Relaxed structures: F-43m InSb(110) on Fd-3m Si(110)

3 cells of InSb(110) on 4 of Si(110), with [1-1-2] along [1-10]; the film is strained by −3.9% and −3.9% in the plane and +3.3% along its normal. The learned potential PET-MAD placed the film on the substrate, for up to three pairs of terminations. DFT then relaxed up to 6 Å on each side of the interface, with the rest of the substrate held and the rest of the film rigid, and the same atoms of each slab alone.

The interface (8 H, 30 In, 30 Sb and 96 Si atoms), relaxed in r2SCAN+rVV10:
164
Lattice="7.6806 0 0 0 10.862 0 0 0 60.48" pbc="T T F"
H 0.008 2.223 7.086
H 3.848 2.223 7.086
H 1.932 4.58 7.086
H 5.772 4.58 7.086
H 0.008 7.654 7.086
H 3.848 7.654 7.086
H 1.932 10.011 7.086
H 5.772 10.011 7.086
Si 1.927 0.02 8.302
Si 5.768 0.02 8.302
Si 0.008 1.355 8.303
Si 3.849 1.355 8.303
Si 1.927 5.451 8.302
Si 5.768 5.451 8.302
Si 0.008 6.786 8.303
Si 3.849 6.786 8.303
Si 0.006 2.723 10.202
Si 3.846 2.723 10.202
Si 1.927 4.077 10.201
Si 5.767 4.077 10.201
Si 0.006 8.154 10.202
Si 3.846 8.154 10.202
Si 1.927 9.508 10.201
Si 5.767 9.508 10.201
Si 1.922 0.004 12.116
Si 5.763 0.004 12.116
Si 0.004 1.359 12.115
Si 3.844 1.359 12.115
Si 1.922 5.435 12.116
Si 5.763 5.435 12.116
Si 0.004 6.79 12.115
Si 3.844 6.79 12.115
Si 0 2.716 14.029
Si 3.84 2.716 14.029
Si 1.92 4.073 14.029
Si 5.76 4.073 14.029
Si 0 8.146 14.029
Si 3.84 8.146 14.029
Si 1.92 9.504 14.029
Si 5.76 9.504 14.029
Si 1.92 0 15.949
Si 5.76 0 15.949
Si 0 1.358 15.949
Si 3.84 1.358 15.949
Si 1.92 5.431 15.949
Si 5.76 5.431 15.949
Si 0 6.789 15.949
Si 3.84 6.789 15.949
Si 0 2.716 17.869
Si 3.84 2.716 17.869
Si 1.92 4.073 17.869
Si 5.76 4.073 17.869
Si 0 8.146 17.869
Si 3.84 8.146 17.869
Si 1.92 9.504 17.869
Si 5.76 9.504 17.869
Si 1.92 0 19.79
Si 5.76 0 19.79
Si 0 1.358 19.79
Si 3.84 1.358 19.79
Si 1.92 5.431 19.79
Si 5.76 5.431 19.79
Si 0 6.789 19.79
Si 3.84 6.789 19.79
Si 0 2.716 21.71
Si 3.84 2.716 21.71
Si 1.92 4.073 21.71
Si 5.76 4.073 21.71
Si 0 8.146 21.71
Si 3.84 8.146 21.71
Si 1.92 9.504 21.71
Si 5.76 9.504 21.71
Si 1.92 0 23.63
Si 5.76 0 23.63
Si 0 1.358 23.63
Si 3.84 1.358 23.63
Si 1.92 5.431 23.63
Si 5.76 5.431 23.63
Si 0 6.789 23.63
Si 3.84 6.789 23.63
Si 0.024 2.771 25.525
Si 3.853 2.783 25.513
Si 1.887 9.439 25.524
Si 5.75 9.441 25.498
Si 1.934 4.135 25.578
Si 5.781 4.126 25.595
Si 3.822 8.099 25.585
Si 7.653 8.071 25.606
Si 5.783 0.026 27.297
Si 3.831 1.307 27.303
Si 1.919 0.009 27.359
Si 7.672 1.375 27.381
Si 1.92 5.439 27.564
Si 5.717 5.402 27.618
Si 0 6.779 27.635
Si 3.854 6.824 27.594
Si 3.603 2.425 29.32
Si 1.742 3.868 29.317
Si 5.918 9.748 29.288
Si 7.488 2.536 29.41
Si 5.546 3.807 29.411
Si 4.048 8.323 29.432
Si 0.166 8.39 29.399
Si 2.159 9.678 29.356
In 7.028 0.551 31.109
Sb 2.518 0.74 31.181
In 2.436 4.385 31.714
Sb 5.2 4.786 31.778
In 4.867 7.561 31.766
Sb 7.533 8.463 31.95
In 3.631 0.091 33.862
Sb 6.336 0.793 33.893
In 6.168 3.516 34.077
Sb 1.118 4.405 34.113
In 1.073 7.164 34.074
Sb 3.631 8.183 34.158
In 7.55 0.061 36.412
Sb 2.501 0.916 36.411
In 2.43 3.682 36.412
Sb 5.061 4.537 36.411
In 4.99 7.303 36.412
Sb 7.621 8.157 36.411
In 3.71 0.061 38.796
Sb 6.341 0.916 38.796
In 6.27 3.682 38.796
Sb 1.22 4.537 38.796
In 1.149 7.303 38.796
Sb 3.781 8.157 38.796
In 7.55 0.061 41.18
Sb 2.501 0.916 41.18
In 2.43 3.682 41.18
Sb 5.061 4.537 41.18
In 4.99 7.303 41.18
Sb 7.621 8.157 41.18
In 3.71 0.061 43.565
Sb 6.341 0.916 43.564
In 6.27 3.682 43.565
Sb 1.22 4.537 43.564
In 1.149 7.303 43.565
Sb 3.781 8.157 43.564
In 7.55 0.061 45.949
Sb 2.501 0.916 45.949
In 2.43 3.682 45.949
Sb 5.061 4.537 45.949
In 4.99 7.303 45.949
Sb 7.621 8.157 45.949
In 3.71 0.061 48.334
Sb 6.341 0.916 48.333
In 6.27 3.682 48.334
Sb 1.22 4.537 48.333
In 1.149 7.303 48.334
Sb 3.781 8.157 48.333
Sb 2.458 0.936 50.666
Sb 5.018 4.556 50.666
Sb 7.579 8.177 50.666
In 7.487 0.095 50.792
In 2.367 3.715 50.792
In 4.927 7.336 50.792
In 6.671 3.385 52.554
In 1.55 7.006 52.554
In 4.11 10.627 52.554
Sb 6.548 0.757 53.403
Sb 1.427 4.378 53.403
Sb 3.987 7.999 53.403

The strained slab of F-43m InSb(110) alone (30 In and 30 Sb atoms), relaxed in r2SCAN+rVV10:
60
Lattice="7.6806 0 0 0 10.862 0 0 0 35.84" pbc="T T F"
Sb 2.681 0.815 6.877
Sb 5.242 4.436 6.877
Sb 0.121 8.056 6.877
In 2.796 3.449 7.729
In 5.356 7.07 7.729
In 0.235 10.691 7.729
In 3.605 0.155 9.483
In 6.165 3.776 9.483
In 1.045 7.396 9.484
Sb 6.262 0.994 9.631
Sb 1.142 4.614 9.631
Sb 3.702 8.235 9.631
In 7.526 0.11 11.959
Sb 2.476 0.965 11.959
In 2.405 3.731 11.959
Sb 5.036 4.586 11.959
In 4.965 7.352 11.959
Sb 7.597 8.206 11.959
In 3.685 0.11 14.343
Sb 6.317 0.965 14.343
In 6.245 3.731 14.343
Sb 1.196 4.586 14.343
In 1.125 7.352 14.343
Sb 3.756 8.206 14.343
In 7.526 0.11 16.728
Sb 2.476 0.965 16.727
In 2.405 3.731 16.728
Sb 5.036 4.586 16.727
In 4.965 7.352 16.728
Sb 7.597 8.206 16.727
In 3.685 0.11 19.112
Sb 6.317 0.965 19.112
In 6.245 3.731 19.112
Sb 1.196 4.586 19.112
In 1.125 7.352 19.112
Sb 3.756 8.206 19.112
In 7.526 0.11 21.497
Sb 2.476 0.965 21.496
In 2.405 3.731 21.497
Sb 5.036 4.586 21.496
In 4.965 7.352 21.497
Sb 7.597 8.206 21.496
In 3.685 0.11 23.881
Sb 6.317 0.965 23.881
In 6.245 3.731 23.881
Sb 1.196 4.586 23.881
In 1.125 7.352 23.881
Sb 3.756 8.206 23.881
Sb 2.434 0.985 26.213
Sb 4.994 4.606 26.213
Sb 7.554 8.226 26.213
In 7.463 0.144 26.339
In 2.342 3.764 26.339
In 4.903 7.385 26.339
In 6.646 3.434 28.102
In 1.526 7.055 28.102
In 4.086 10.676 28.102
Sb 6.523 0.806 28.951
Sb 1.403 4.427 28.951
Sb 3.963 8.048 28.951
